Relaxed surfaces of Ge4TeO11 (P-1)

Miller indices refer to the conventional cell with roughly a = 13.6 Å, b = 4.5 Å, c = 5.2 Å, alpha = 90.0°, beta = 81.1°, gamma = 80.5°. A slab's termination, or an adsorbate's site, needn't be the most stable one. Unless it was free, the lattice is the bulk crystal's, which may come from another functional.

A (1-11) slab (32 Ge, 88 O and 8 Te atoms), relaxed in r2SCAN:
128
Lattice="6.9118 0 0 -1.011 13.6302 0 0 0 28.3229" pbc="T T F"
O 1.901 7.593 6.762
O 0.825 10.113 7.465
O -0.35 12.599 7.814
O 6.241 7.908 7.909
O 6.38 1.52 8.134
Te 1.169 8.365 8.175
O 5.16 4.026 8.425
O 4.113 6.675 8.525
O 3.137 9.297 8.611
O 5.236 10.374 8.561
Ge 4.754 8.388 8.712
Ge 0.091 11.132 8.73
Ge 0.007 0.073 9.025
Ge 3.643 11.069 9.038
O 1.986 11.909 8.993
O 4.104 12.913 8.952
O 1.824 0.865 9.295
O 3.946 1.832 9.299
Ge 3.485 0.021 9.414
Ge 5.776 2.602 9.394
O 1.63 6.901 9.435
O 2.762 4.415 9.51
O 0.655 3.467 9.582
Ge 2.29 2.609 9.723
Te 4.578 5.299 9.697
Ge 1.057 5.315 9.941
O 0.676 9.549 9.881
O 6.306 5.918 10.002
O -0.446 12.215 10.24
O 5.082 8.44 10.448
O 6.335 1.168 10.57
O 5.097 3.674 10.887
O 3.822 10.961 10.862
O 3.786 6.151 11.163
O 2.597 13.496 11.221
O 2.407 2.443 11.524
O 2.603 8.726 11.487
O 1.229 5.029 11.784
Ge 0.932 9.332 11.768
O 0.252 7.61 11.896
Te 4.323 9.262 11.917
O 1.395 11.255 11.924
O 6.087 10.184 12.068
Ge -0.287 12.028 12.067
O 1.238 0.2 12.343
Ge 3.128 12.005 12.269
Ge 6.432 0.974 12.421
O 4.915 12.792 12.377
Ge 2.971 0.969 12.617
O 4.725 1.745 12.695
O 0.034 2.786 12.655
Ge 5.229 3.554 12.771
Ge 1.786 3.562 12.916
O 5.746 5.397 12.92
O 3.546 4.322 13.04
Ge 3.979 6.195 12.964
O 4.719 7.869 13.074
Te 0.598 6.35 13.22
O 3.692 10.541 13.283
O 2.379 6.831 13.445
O 1.128 9.347 13.644
O 2.526 13.131 13.613
O 2.348 2.103 13.929
O -0.1 11.869 14.093
O 1.097 4.662 14.23
O 6.572 0.798 14.394
O 5.383 3.401 14.709
O -0.13 7.184 14.679
O 5.53 9.701 14.878
O 4.217 5.991 15.04
Te 0.399 10.181 15.102
O 3.19 8.662 15.248
O 4.363 12.209 15.283
Ge 3.93 10.337 15.359
O 2.163 11.135 15.403
Ge -0.788 12.969 15.407
O 4.195 1.156 15.628
Ge 2.68 12.978 15.552
O 1.974 0.116 15.668
Ge 5.949 1.933 15.706
Ge 2.488 1.927 15.902
O 2.994 3.74 15.946
O 0.771 2.702 15.98
Ge 4.781 4.526 16.054
Ge 1.285 4.504 16.256
O 1.822 6.348 16.255
O 6.514 5.276 16.399
Te 3.586 7.27 16.406
O 0.745 8.922 16.427
O -0.232 11.503 16.539
Ge 0.065 7.199 16.555
O 6.513 0.459 16.799
O 5.306 7.806 16.836
O 5.312 3.035 17.102
O 4.123 10.381 17.159
O 2.812 12.857 17.436
O 4.087 5.571 17.46
O 2.585 1.733 17.752
O 2.827 8.092 17.875
O 1.443 4.316 18.083
O 1.603 10.614 18.321
O 0.321 6.983 18.442
Ge -0.06 11.217 18.382
Ge 6.63 0.293 18.6
Te 3.331 11.233 18.626
O 0.342 13.065 18.741
O 5.147 12.116 18.813
Ge 3.144 0.299 18.929
Ge 5.435 2.881 18.908
O -0.632 9.631 18.888
O 4.974 1.07 19.024
O 0.184 2.037 19.028
Ge 2.002 2.829 19.298
O 5.923 4.623 19.33
Ge 4.266 5.463 19.285
O 3.805 3.619 19.371
Ge 0.906 5.399 19.592
Ge 3.155 8.144 19.611
O 4.772 7.235 19.712
O 2.673 6.158 19.762
O 3.796 9.856 19.798
O 2.749 12.506 19.898
Te -0.172 8.167 20.148
O 2.54 1.382 20.189
O 1.668 8.624 20.414
O 1.347 3.933 20.509
O 0.172 6.419 20.858
O 6.008 8.938 21.561

A (010) slab (24 Ge, 66 O and 6 Te atoms), relaxed in r2SCAN with the first 40 atoms held:
96
Lattice="5.2328 0 0 1.9528 13.2682 0 0 0 28.3033" pbc="T T F"
O 0.97 5.319 11.37
O 2.234 7.877 11.617
Ge 6.122 12.067 11.666
O 2.524 2.942 11.794
O 3.591 5.411 12.017
O 4.106 0.596 12.199
Ge 2.446 9.617 12.17
O 5.139 3.048 12.425
O 2.421 11.529 12.554
Te 2.014 6.397 12.722
O 1.482 0.702 12.82
O 4.038 9.255 12.897
Ge 3.607 3.868 13.132
O 5.041 11.661 13.256
O 5.607 6.923 13.361
Ge 5.171 1.519 13.514
O 1.455 9.383 13.667
O 2.022 4.644 13.773
Ge 3.455 12.437 13.896
O 3.024 7.05 14.132
O 3.627 2.336 14.208
Te 5.048 9.909 14.306
O 4.642 4.776 14.475
O 7.156 13.258 14.604
O 1.004 2.441 14.829
Ge 4.617 6.688 14.858
O 3.471 10.895 15.011
O 2.586 0.095 15.234
Ge 0.94 4.239 15.363
O 4.828 8.429 15.411
O 6.093 10.986 15.658
Ge 2.539 1.898 15.758
O 0.939 6.079 15.858
O 2.203 8.636 16.104
Ge 6.092 12.826 16.153
O 2.493 3.702 16.281
O 3.56 6.17 16.504
O 4.075 1.355 16.686
Ge 2.415 10.376 16.658
O 5.109 3.807 16.912
O 2.288 7.163 7.066
O 3.319 4.439 7.373
O 2.47 10.53 7.758
O 4.913 2.181 7.899
Ge 2.551 8.801 7.963
Te 2.147 5.645 8.235
O 3.213 13.164 8.183
O 4.199 8.39 8.339
O 5.611 5.959 8.634
Ge 3.683 3.116 8.786
O 4.964 10.891 8.815
Ge 5.254 0.814 9.084
Ge 3.296 11.593 9.061
O 1.379 8.489 9.193
O 2.023 3.838 9.313
O 3.105 6.308 9.629
O 3.56 1.522 9.744
Te 5.027 9.262 9.825
O 4.672 4.047 10.024
O 1.864 12.434 10.047
O 0.991 1.68 10.383
Ge 4.705 5.949 10.39
O 3.345 10.012 10.487
O 4.538 12.576 10.803
Ge 0.992 3.46 10.92
O 4.884 7.664 10.86
O 6.08 10.201 11.199
Ge 2.551 1.055 11.281
O 2.4 12.269 16.975
O 1.417 1.429 17.247
Te 2.048 7.17 17.25
O 3.985 9.994 17.457
Ge 3.584 4.612 17.601
O 5.045 12.447 17.706
Ge 5.152 2.268 17.949
O 5.624 7.681 17.862
O 1.968 5.392 18.229
O 6.624 10.187 18.222
Ge 3.374 13.112 18.292
O 3.54 3.043 18.629
O 3.023 7.718 18.799
O 4.537 5.425 18.937
Te 4.975 10.724 18.9
O 5.075 0.701 18.995
O 0.85 3.138 19.307
Ge 4.729 7.496 19.378
O 3.42 11.698 19.445
O 2.266 0.881 19.609
Ge 0.927 5.035 19.751
O 4.83 9.211 20.034
Ge 2.527 2.72 20.112
Ge 3.841 0.309 20.235
O 5.879 11.85 20.374
O 5.826 6.644 20.52
O 2.202 4.321 20.851
O 3.755 1.827 21.191

A (100) slab (8 Ge, 22 O and 2 Te atoms), relaxed in r2SCAN:
32
Lattice="4.5511 0 0 -0.0354 5.2327 0 0 0 27.4315" pbc="T T F"
O 2.992 5.012 7.116
O 1.193 1.487 8.19
O 0.581 3.968 8.21
Te 2.045 5.106 8.598
Ge 0.013 2.533 9.053
O 2.991 3.53 9.621
O 3.598 1.02 9.658
O 1.325 5.064 10.58
O 0.751 2.459 10.714
Ge 4.448 0.914 11.333
Ge 2.191 3.554 11.326
O 3.609 4.62 12.025
O 3.034 2.02 12.055
O 0.764 0.864 12.996
O 1.358 3.507 13.021
Ge 2.201 1.968 13.716
Ge 4.458 4.584 13.716
O 3.043 0.428 14.411
O 3.637 3.072 14.436
O 1.367 1.915 15.377
O 0.756 4.548 15.406
Ge 2.21 0.381 16.105
Ge 4.504 3.021 16.098
O 3.65 1.476 16.717
O 3.041 4.104 16.852
O 1.41 0.405 17.811
O 0.803 2.916 17.773
Ge 4.388 1.402 18.379
Te 2.321 4.062 18.833
O 3.209 2.449 19.241
O 3.785 5.2 19.221
O 1.374 4.156 20.316

A (110) slab (24 Ge, 66 O and 6 Te atoms), relaxed in r2SCAN with the first 39 atoms held:
96
Lattice="5.2328 0 0 1.9835 13.2893 0 0 0 28.3042" pbc="T T F"
O 0.97 2.701 11.384
O 5.139 0.207 11.61
Ge 3.486 9.348 11.685
O 4.859 5.063 11.758
O 3.591 2.568 12.024
Ge 1.922 11.689 12.119
O 3.502 7.52 12.214
O 2.234 5.025 12.48
Ge 3.607 0.74 12.553
O 1.954 9.881 12.628
O 6.123 7.387 12.854
Te 2.014 3.259 13.021
O 5.611 12.223 13.048
O 4.57 9.768 13.257
O 2.022 1.254 13.418
Ge 2.446 6.476 13.589
O 2.987 12.113 13.669
O 5.607 3.538 13.8
Ge 6.122 8.952 13.941
O 4.642 1.141 14.123
O 4.038 5.89 14.15
Ge 4.523 11.288 14.359
O 3.024 3.397 14.568
O 2.421 8.146 14.595
Ge 0.94 0.335 14.777
O 1.455 5.75 14.918
O 6.059 10.464 15.05
Ge 4.617 2.812 15.13
O 5.041 8.033 15.3
O 4.477 12.809 15.461
Te 5.048 6.029 15.698
O 3.435 10.353 15.67
O 0.939 1.9 15.864
O 7.092 12.695 16.09
O 4.828 4.263 16.238
Ge 3.455 8.548 16.165
O 3.56 1.768 16.504
Ge 1.891 10.888 16.599
O 3.471 6.719 16.694
O 4.908 0.814 7.101
O 3.335 3.167 7.354
O 1.943 10.873 7.781
O 2.284 5.774 7.862
Ge 7.024 12.553 7.988
Ge 3.667 1.561 8.239
O 1.274 8.293 8.158
Te 2.141 4.077 8.563
O 5.417 13.038 8.649
O 4.688 10.515 8.827
O 2 2.012 8.981
O 5.606 4.244 9.097
Ge 2.369 7.32 9.147
Ge 6.334 9.836 9.102
O 2.988 12.888 9.272
O 4.022 6.742 9.542
O 4.68 1.944 9.696
Ge 4.579 11.916 9.955
O 3.113 4.213 10.094
O 2.48 8.994 10.126
Ge 1.019 1.092 10.372
O 1.41 6.45 10.364
O 6.223 11.297 10.549
Ge 4.705 3.617 10.677
O 5.073 8.788 10.851
O 2.537 0.287 11.023
Te 5.033 6.891 11.175
O 3.519 11.158 11.259
O 2.186 4.198 17.033
O 1.88 9.056 17.033
Ge 5.547 13.15 17.015
O 6.069 6.558 17.343
Te 2.035 2.412 17.534
O 5.524 11.392 17.48
O 4.429 8.929 17.748
O 1.957 0.463 17.866
Ge 2.344 5.705 18.035
O 2.874 11.27 18.176
O 0.416 2.789 18.358
Ge 6.087 8.316 18.365
O 4.558 0.293 18.519
O 3.923 5.042 18.627
O 2.406 7.344 19.008
Ge 4.448 10.496 19.042
O 3.014 2.465 19.19
Ge 2.927 12.866 19.202
O 6.014 9.704 19.475
Ge 4.682 1.929 19.576
O 1.467 4.993 19.618
O 5.206 7.208 19.667
O 4.266 12.016 20.006
Te 4.931 5.186 20.131
Ge 3.618 7.79 20.241
O 3.516 9.465 20.427
O 0.556 0.859 20.466
O 4.757 3.484 20.849
O 3.733 6.232 21.281
